Relaxed surfaces of NaFeO2 (P41212)

Miller indices refer to the conventional cell with roughly a = 5.7 Å, c = 7.3 Å. A slab's termination, or an adsorbate's site, needn't be the most stable one. Unless it was free, the lattice is the bulk crystal's, which may come from another functional.

A (100) slab with CH3 added as an adsorbate (CFe8H3Na8O16, net moment 1 μB), relaxed in r2SCAN+U with the first 9 atoms held:
36
Lattice="5.562 0 0 0 7.1854 0 0 0 24.315" pbc="T T F"
O 4.369 6.942 6.21
Na 1.017 7.145 6.323
Fe 0.936 3.656 6.704
O 4.719 3.824 6.679
O 1.936 5.14 6.906
Na 3.878 1.738 6.981
Fe 3.831 5.474 7.05
O 1.545 2.03 7.272
O 4.014 5.651 8.94
Fe 1.756 1.779 9.153
Na 1.751 5.462 9.309
O 3.593 1.549 9.368
O 0.824 0.285 9.724
Na 4.464 3.606 9.712
Fe 4.532 7.183 9.838
O 1.233 3.352 10.02
O 4.267 6.918 11.673
Fe 0.996 3.609 11.879
Na 0.996 0.002 12.097
O 4.709 3.846 12.067
Na 3.758 1.819 12.355
O 1.915 5.13 12.435
Fe 3.77 5.38 12.595
O 1.483 2.109 12.865
O 4.068 5.561 14.439
O 3.701 1.607 14.721
Fe 1.866 1.735 14.674
Fe 4.726 0.062 14.938
Na 4.756 3.516 14.886
Na 1.841 5.387 14.881
O 0.992 0.214 15.188
O 1.309 3.311 15.689
C 1.456 3.237 17.095
H 2.507 3.115 17.387
H 0.9 2.391 17.518
H 1.085 4.157 17.565

A (100) slab with CH3 added as an adsorbate (CFe8H3Na8O16, net moment 1 μB), relaxed in r2SCAN+U with the first 9 atoms held:
36
Lattice="5.562 0 0 0 7.1854 0 0 0 24.315" pbc="T T F"
O 4.369 6.942 6.21
Na 1.017 7.145 6.323
Fe 0.936 3.656 6.704
O 4.719 3.824 6.679
O 1.936 5.14 6.906
Na 3.878 1.738 6.981
Fe 3.831 5.474 7.05
O 1.545 2.03 7.272
O 4.014 5.651 8.94
Fe 1.758 1.775 9.152
Na 1.749 5.462 9.304
O 3.595 1.542 9.362
O 0.823 0.284 9.729
Na 4.459 3.601 9.703
Fe 4.532 7.18 9.846
O 1.231 3.351 10.008
O 4.27 6.917 11.684
Fe 0.992 3.61 11.865
O 4.707 3.849 12.045
Na 1.008 0.004 12.091
Na 3.779 1.824 12.381
O 1.916 5.126 12.427
Fe 3.771 5.372 12.598
O 1.493 2.112 12.85
O 4.039 5.549 14.451
Fe 1.835 1.737 14.66
O 3.672 1.614 14.76
Na 1.79 5.365 14.841
Fe 4.688 0.057 14.931
Na 4.683 3.529 15.031
O 0.964 0.204 15.144
O 1.279 3.297 15.712
C 1.391 3.128 17.114
H 2.412 2.858 17.411
H 0.729 2.332 17.478
H 1.127 4.055 17.638
